Relaxed surfaces of Ba4Re6O19 (I23)

Miller indices refer to the conventional cell with roughly a = 9.3 Å. A slab's termination, or an adsorbate's site, needn't be the most stable one. Unless it was free, the lattice is the bulk crystal's, which may come from another functional.

A (110) slab (8 Ba, 38 O and 12 Re atoms), relaxed in r2SCAN with the first 25 atoms held:
58
Lattice="8.1331 0 0 -2.711 7.6679 0 0 0 29.1668" pbc="T T F"
O 0.835 5.087 12.163
O 0 0 12.619
Ba 2.51 0 12.619
Ba -0.837 2.366 12.619
O 1.841 2.604 12.619
O 3.581 5.064 12.619
O 4.518 2.482 13.074
Re 1.963 4.363 13.535
O 1.807 6.032 14.541
O 0.407 3.904 14.626
Ba 4.586 6.485 14.668
O 6.292 1.302 14.873
O 3.118 3.62 14.874
O -0.87 6.366 14.873
Re 4.674 2.446 15.023
O 5.829 3.977 14.996
O 3.546 0.896 15.082
Re -0.748 4.693 15.939
Re 0.748 6.809 15.939
O 2.374 7.475 16.796
Re 6.17 1.388 16.855
O -0.904 2.987 16.882
O 7.796 0.312 17.004
O 4.552 2.532 17.004
O 0.87 5.136 17.004
O 7.061 2.359 7.776
O 3.528 0.142 8.185
Ba 1.627 2.449 8.237
O 0.913 5.097 8.18
O -1.752 7.58 8.156
O 4.394 2.659 8.373
O 6.234 4.851 8.462
Re -0.608 6.22 8.486
Re 6.184 3.013 9.135
Re 4.566 0.984 9.445
O 6.336 1.211 10.09
O -0.322 3.588 10.103
Re 0.836 5.238 10.202
O 2.427 4.12 10.319
O 1.887 6.861 10.276
O -0.807 6.431 10.381
Ba 4.66 6.411 10.547
O 3.369 1.623 10.654
O 5.133 3.663 10.76
Re 3.456 3.338 11.737
Ba 1.88 2.679 17.192
O 6.162 5.495 17.24
O -0.316 7.547 17.41
Re -1.889 7.053 18.324
O 6.071 1.401 18.928
O 2.723 4.055 19.108
Ba 5.053 3.954 19.221
O 4.356 6.599 19.184
O 0.934 1.232 19.294
Ba 1.661 6.14 19.253
O -1.157 6.217 19.728
Re 7.435 0.642 19.902
O 7.216 0.599 21.599

A (110) slab (8 Ba, 38 O and 12 Re atoms), relaxed in r2SCAN with the first 18 atoms held:
58
Lattice="8.1331 0 0 -2.711 7.6679 0 0 0 28.6204" pbc="T T F"
O -0.337 3.642 12.533
Re 0.748 5.222 12.592
O 1.807 6.821 12.619
O 6.292 1.302 12.741
O 2.374 4.146 12.741
O -0.87 6.366 12.741
Ba 4.586 6.485 12.947
O 3.546 1.685 12.988
O 5.085 3.714 13.074
Re 3.459 3.305 14.08
O 0.835 5.087 14.541
O 0 0 14.996
Ba 2.51 0 14.996
Ba -0.837 2.366 14.996
O 1.841 2.604 14.996
O 3.581 5.064 14.996
O 4.518 2.482 15.452
Re 1.963 4.363 15.912
O 6.011 1.39 7.985
O 0.591 1.296 8.306
Ba 5.221 4.092 8.417
Ba 1.809 6.263 8.407
O 4.492 6.707 8.373
O 2.847 4.152 8.505
O -0.881 6.139 8.855
Re 7.257 0.685 9.005
O 7.206 2.226 10.252
Ba 1.856 2.697 10.251
O 5.811 0.087 10.353
O 4.541 2.554 10.574
O 0.826 5.192 10.639
Re -0.843 6.356 10.639
O -2.309 7.523 10.587
O 3.077 0.146 10.69
O 6.212 4.782 10.84
Re 4.701 0.906 11.655
Re 6.137 2.947 11.672
Ba 4.609 6.403 16.933
O 1.859 6.039 16.962
O 6.292 1.2 17.149
O 0.447 3.763 17.058
O -0.741 6.174 17.069
O 3.115 3.623 17.275
Re 4.656 2.411 17.387
O 5.846 3.994 17.391
O 3.409 0.855 17.506
Re -0.75 4.664 18.346
Re 0.686 6.74 18.359
Re 6.067 1.385 19.004
O -0.809 2.769 19.244
O 2.456 7.459 19.216
Ba 1.853 2.614 19.343
O 7.869 0.183 19.372
O 4.58 2.477 19.408
O 0.914 5.065 19.385
Re -1.572 6.758 19.712
O -1.745 5.002 20.105
O -0.004 7.61 20.101

A (111) slab (16 Ba, 76 O and 24 Re atoms), relaxed in r2SCAN with the first 49 atoms held:
116
Lattice="13.2812 0 0 6.6406 11.5019 0 0 0 25.7073" pbc="T T F"
Ba 13.281 2.366 10.679
Ba 8.69 10.319 10.679
Ba 17.873 10.319 10.679
Re 5.724 0.529 10.767
Re 9.961 4.693 10.767
Re 4.237 6.28 10.767
O 8.896 0.312 11.178
O 2.463 3.642 11.178
O 8.563 7.548 11.178
Ba 13.281 7.668 11.314
O 0 0 11.515
O 11.274 3.904 11.922
O 17.544 7.811 11.922
O 11.026 11.288 11.922
O 13.737 5.087 12.35
Re 15.685 5.222 12.264
Re 9.961 6.809 12.264
O 10.818 8.564 12.35
O 15.289 9.353 12.35
Re 14.198 10.973 12.264
O 6.641 1.23 12.385
O 4.386 5.136 12.385
O 8.896 5.136 12.385
O 11.359 6.032 13.322
O 15.659 6.821 13.322
O 12.826 10.15 13.322
O 13.281 2.604 13.357
Ba 4.592 2.651 13.39
Ba 8.69 2.651 13.39
Ba 6.641 6.2 13.39
O 8.896 10.2 13.357
O 17.667 10.2 13.357
Re 12.365 4.363 13.478
Re 16.602 8.527 13.478
Re 10.877 10.114 13.478
O 15.537 4.146 13.889
O 9.104 7.475 13.889
O 15.203 11.382 13.889
Ba 0 0 14.025
O 6.641 3.834 14.226
O 4.263 0.143 14.633
O 11.026 3.62 14.633
O 4.633 7.738 14.633
Re 14.198 3.305 14.975
Re 9.045 9.056 14.975
Re 16.602 10.643 14.975
O 10.818 0.896 15.061
O 2.008 1.685 15.061
O 7.096 8.921 15.061
O 2.992 0.334 6.71
O 11.496 2.424 6.71
O 5.434 8.744 6.71
O 8.708 2.432 7.841
O 4.393 2.745 7.841
O 6.821 6.325 7.841
Re 3.699 1.034 8.095
Re 10.536 2.687 8.095
Ba 15.292 6.153 8.093
Ba 10.964 6.684 8.093
Re 5.687 7.781 8.095
Ba 13.588 10.167 8.093
O 13.281 7.668 8.391
O 15.051 3.614 8.573
O 8.886 8.162 8.573
O 15.907 11.227 8.573
Ba 6.641 3.834 9.055
O 11.065 4.173 9.119
O 17.416 7.496 9.119
O 11.363 11.334 9.119
O 7.074 1.183 9.511
Re 8.991 1.258 9.498
Re 3.235 3.086 9.498
O 4.128 4.785 9.511
O 8.72 5.534 9.511
Re 7.696 7.157 9.498
O 2.517 1.207 9.663
O 10.978 1.576 9.663
O 6.427 8.719 9.663
O 4.787 2.248 10.497
O 8.941 3.022 10.497
O 6.194 6.233 10.497
O 11.045 6.401 10.626
O 15.497 6.365 10.626
O 13.302 10.238 10.626
O 13.282 5.058 15.102
O 11.02 8.973 15.102
O 15.542 8.973 15.102
O 8.818 2.387 16.106
O 12.851 2.481 16.079
O 4.299 2.672 16.106
O 6.805 6.443 16.106
O 17.989 9.889 16.079
O 9.004 10.634 16.079
Re 3.362 0.679 16.216
Re 11.012 2.572 16.216
Ba 11.343 6.431 16.181
Ba 15.321 6.608 16.181
Re 5.548 8.25 16.216
Ba 13.179 9.965 16.181
O 15.152 3.942 16.718
O 9.12 7.911 16.718
O 15.572 11.15 16.718
Ba 6.641 3.834 16.754
O 13.281 7.668 16.792
O 4.67 0.266 17.314
O 10.716 3.911 17.314
O 4.536 7.324 17.314
Re 9.322 1.231 17.486
Re 3.046 2.814 17.486
Re 7.554 7.457 17.486
O 2.177 1.259 17.825
O 11.103 1.256 17.825
O 6.642 8.987 17.825
O 8.326 1.773 18.776
O 4.013 3.405 18.776
O 7.583 6.324 18.776

A (211) slab (12 Ba, 57 O and 18 Re atoms), relaxed in r2SCAN with the first 32 atoms held:
87
Lattice="8.1331 0 0 0 13.2812 0 0 0 28.389" pbc="T T F"
Re 1.963 5.724 12.12
Re 7.385 3.32 12.45
O 6.257 10.818 12.487
O 3.581 6.641 12.821
O 0.835 7.096 12.844
O 0.87 2.255 12.893
O 0.87 11.026 12.893
Re 0.748 9.045 12.979
O 6.257 2.008 13.276
O 1.807 4.719 13.789
Ba 1.874 0 13.957
Re 7.385 10.877 14.037
O 7.263 4.386 14.123
O 7.263 8.896 14.123
O 7.229 12.826 14.073
O 4.552 0 14.195
Ba 4.586 4.592 14.242
Ba 4.586 8.69 14.242
Re 0.748 3.32 14.566
O 1.807 9.018 14.578
Re 6.17 0.916 14.896
O 2.374 2.463 15.232
O 5.829 11.026 15.211
O 7.796 1.922 15.305
O 5.422 6.641 15.425
Ba 7.932 6.641 15.425
O 3.118 11.274 15.495
O 0.407 10.904 15.568
O 5.085 2.255 15.737
Re 4.674 12.365 15.954
O 0.835 4.178 16.321
Re 1.963 9.961 16.284
O 4.475 10.45 7.394
O 5.802 1.933 7.826
Re 4.616 9.62 8.873
O 6.281 8.838 9.022
O 6.411 4.528 9.065
O 3.255 8.502 9.195
Re 6.071 2.756 9.315
O 6.981 11.383 9.922
O 4.523 6.238 10.082
O 4.351 10.88 10.223
Re 4.662 4.38 10.347
O 1.729 6.555 10.336
Ba 1.621 11.168 10.435
Ba 1.928 2.085 10.487
O 4.66 2.21 10.455
Ba 7.206 6.651 10.476
O 7.322 2.253 10.622
Re 6.233 9.999 10.778
Re 3.293 7.45 11.022
O 5.027 8.559 11.339
O 7.81 9.124 11.321
O 3.063 4.258 11.351
O 2.607 13.224 11.409
O 0.403 4.615 11.6
Ba 5.193 13.21 11.634
O 5.867 4.394 11.82
O 2.332 8.936 11.815
O 3.443 0.4 16.678
O 6.282 13.255 16.656
O 3.528 9.044 16.84
Re 3.51 2.339 16.892
O 3.723 4.367 16.893
O 0.874 8.598 17.179
Re 2.03 4.066 17.74
O 4.634 11.415 17.745
Ba 4.658 6.749 17.802
O 1.807 2.174 17.955
O 1.912 6.11 17.992
O 2.087 10.802 18.027
Ba 7.187 1.821 18.185
O 7.421 6.521 18.243
Ba 7.351 11.029 18.208
O 4.437 2.202 18.439
Re 1.121 7.694 18.83
Re 3.819 10.062 18.75
O 5.339 9.145 18.864
O 0.431 4.061 19.146
O 0.089 13.114 19.088
O 2.791 8.468 19.236
Ba 2.452 13.241 19.25
Re 8.051 5.677 19.748
O 0.041 8.65 19.784
O 3.653 10.907 20.248
O 1.346 6.383 20.581
O 6.727 5.615 20.823

A (100) slab (12 Ba, 57 O and 18 Re atoms), relaxed in r2SCAN:
87
Lattice="9.3912 0 0 0 9.3912 0 0 0 29.025" pbc="T T F"
O 6.02 0.18 8.019
O 3.372 9.211 8.019
O 0 0 8.32
O 9.302 2.879 8.442
Ba 6.132 3.063 8.442
Ba 3.259 6.329 8.442
O 0.09 6.512 8.442
Re 0 4.696 8.868
O 4.696 4.696 9.549
Re 3.362 0.017 9.744
Re 6.03 9.374 9.744
Re 0.017 1.234 9.808
O 1.947 1.291 9.797
O 4.674 1.499 9.843
O 1.616 4.711 9.769
O 7.776 4.68 9.769
O 4.717 7.892 9.843
O 7.445 8.1 9.797
Re 9.374 8.157 9.808
O 7.453 1.325 9.956
O 1.938 8.067 9.956
O 0.116 2.714 11.149
O 9.275 6.678 11.149
Re 0 4.696 11.2
O 0 0 11.344
Ba 3.224 3.19 11.305
Ba 6.167 6.201 11.305
O 3.423 0.069 11.744
O 5.968 9.323 11.744
O 8.062 4.61 12.546
O 1.329 4.782 12.546
Ba 7.942 1.438 13.048
O 4.696 4.696 12.987
Ba 1.45 7.953 13.048
Re 4.696 0 13.203
O 4.757 1.916 13.234
O 4.635 7.475 13.234
O 2.779 3.423 14.446
O 6.612 5.968 14.446
O 0 0 14.513
O 3.2 0 14.513
O 6.191 0 14.513
O 0 3.176 14.513
Re 4.696 3.412 14.513
Re 1.26 4.696 14.513
Re 8.131 4.696 14.513
Re 4.696 5.98 14.513
O 0 6.215 14.513
O 6.612 3.423 14.579
O 2.779 5.968 14.579
Re 4.696 0 15.822
O 4.635 1.916 15.791
O 4.757 7.475 15.791
Ba 1.45 1.438 15.977
O 4.696 4.696 16.038
Ba 7.942 7.953 15.977
O 1.329 4.61 16.479
O 8.062 4.782 16.479
O 5.968 0.069 17.281
O 3.423 9.323 17.281
O 0 0 17.681
Ba 6.167 3.19 17.72
Ba 3.224 6.201 17.72
Re 0 4.696 17.825
O 9.275 2.714 17.876
O 0.116 6.678 17.876
O 1.938 1.325 19.069
O 7.453 8.067 19.069
Re 9.374 1.234 19.217
O 7.445 1.291 19.228
O 4.717 1.499 19.182
O 4.674 7.892 19.182
O 1.947 8.1 19.228
Re 0.017 8.157 19.217
Re 6.03 0.017 19.281
O 1.616 4.68 19.256
O 7.776 4.711 19.256
Re 3.362 9.374 19.281
O 4.696 4.696 19.476
Re 0 4.696 20.157
O 0.09 2.879 20.583
Ba 3.259 3.063 20.583
Ba 6.132 6.329 20.583
O 9.302 6.512 20.583
O 0 0 20.705
O 3.372 0.18 21.006
O 6.02 9.211 21.006

A (321) slab (20 Ba, 95 O and 30 Re atoms), relaxed in r2SCAN with the first 69 atoms held:
145
Lattice="8.1331 0 0 -2.711 20.2874 0 0 0 30.5324" pbc="T T F"
O 3.546 14.801 12.388
O -0.904 8.565 12.514
Re 6.17 12.967 12.536
O 3.118 1.448 12.593
O 4.552 8.175 12.779
O -1.841 14.929 12.826
O 5.829 1.261 12.92
O 0.407 1.638 12.918
Re 3.459 4.622 12.882
Ba 1.874 8.355 12.935
Re 6.17 7.046 13.013
Re 7.385 0.2 13.445
O 5.085 5.533 13.474
O -0.337 6.078 13.505
Re 1.963 2.623 13.575
O 4.552 12.604 13.631
Ba 1.874 12.379 13.709
O -1.841 19.358 13.678
Re 4.674 14.566 13.921
O 2.374 5.779 13.962
O 3.546 19.042 14.008
O -0.904 12.638 14.101
O 4.518 16.473 14.325
Ba -0.837 16.942 14.297
O 3.581 3.39 14.437
O 0.835 3.833 14.545
O 2.711 10.144 14.484
Ba 5.221 10.144 14.484
O 1.841 16.897 14.531
O 6.257 7.556 14.898
O 1.807 1.32 15.024
Re 0.748 5.721 15.046
O 3.118 14.49 15.103
O 7.263 0.93 15.289
O 0.87 7.683 15.336
Ba 4.586 1.11 15.445
O 5.829 14.303 15.43
O 0.407 14.68 15.428
Re 3.459 17.664 15.392
Re -1.963 20.087 15.523
Re -0.748 13.242 15.955
O 5.085 18.575 15.984
O -0.337 19.12 16.015
O 7.263 5.359 16.141
Re 1.963 15.665 16.085
Ba 4.586 5.134 16.219
O 0.87 12.112 16.188
Re -0.748 7.321 16.431
O 6.257 11.797 16.518
O 2.374 18.82 16.472
O 1.807 5.393 16.611
O -0.904 9.227 16.835
Ba 1.874 9.697 16.807
O 3.581 16.432 16.947
Ba -0.201 2.898 16.994
O 5.422 2.898 16.994
O 4.552 9.652 17.041
O 0.835 16.875 17.055
O 0.835 0.31 17.408
O 1.807 14.362 17.534
O 5.829 7.245 17.613
Re 0.748 18.763 17.556
O 3.581 0.438 17.846
O -0.87 13.972 17.799
O 0.407 7.057 17.94
O 3.118 7.434 17.938
Re 6.17 10.419 17.902
Re 0.748 12.842 18.033
Ba 4.586 14.152 17.955
O 1.787 15.4 7.363
O 3.525 13.451 8.601
Re 1.879 14.278 8.64
O 3.215 19.987 8.574
O 0.459 13.18 8.703
O 1.625 10.755 9.198
O -1.159 11.102 9.491
Ba 4.184 10.894 9.562
O 3.4 8.13 9.816
O 4.268 15.774 9.952
Re 6.106 0.233 10.199
Re 0.511 11.696 10.224
O 1.636 15.279 10.189
O 6.403 2.04 10.32
O 5.741 8.933 10.424
Ba -1.089 15.52 10.44
Re 3.519 14.272 10.563
O 2.283 12.766 10.81
Re 4.572 7.463 10.944
O 5.064 13.285 10.909
Re -0.918 9.96 11.103
O 6.196 6.348 11.163
O 1.957 19.788 11.19
Ba -0.749 19.683 11.315
O -0.377 13.058 11.371
O 4.633 19.808 11.425
Re 4.683 1.66 11.502
O 3.52 6.022 11.52
O 4.559 3.523 11.729
O 0.818 10.58 11.835
O -0.1 17.39 11.786
O 1.835 3.844 12.027
Ba 7.296 3.971 11.974
Ba 2.485 17.316 11.992
O 6.053 11.053 12.079
Re 1.972 6.048 18.384
Re 4.739 8.446 18.574
O -0.35 11.334 18.551
O 2.381 11.925 18.644
O -0.936 18.361 18.591
O 3.553 5.026 18.837
Ba 4.393 18.069 18.785
Re -0.72 20.24 18.793
O 0.909 4.525 19.054
O 5.108 11.598 19.085
O 1.667 18.438 19.103
Ba 4.634 2.558 19.325
O 5.454 16.011 19.304
O 1.899 1.914 19.426
Ba -0.336 16.009 19.443
O 6.323 9.16 19.468
O 3.45 9.575 19.578
O 7.41 2.27 19.726
O 0.661 13.515 20.021
Re 3.562 11.384 20.126
O 4.665 7.168 20.159
O -2.272 19.984 20.207
O 2.092 6.537 20.284
Re 1.116 3.334 20.518
Ba -0.76 6.693 20.54
O 3.635 13.464 20.484
O 5.334 4.712 20.842
Re 3.832 5.654 20.849
Re -0.089 1.187 21.071
O 2.78 4.012 21.063
O 1.656 11.196 21.123
Re 1.993 13.043 21.177
Ba -1.018 10.713 21.297
O 0.025 4.116 21.613
O 4.3 11.028 21.715
O 0.048 8.63 21.822
O 1.334 1.757 22.015
Ba 2.407 8.664 21.975
O 6.72 0.939 22.118
O 3.614 6.216 22.477
O 1.79 13.559 22.794
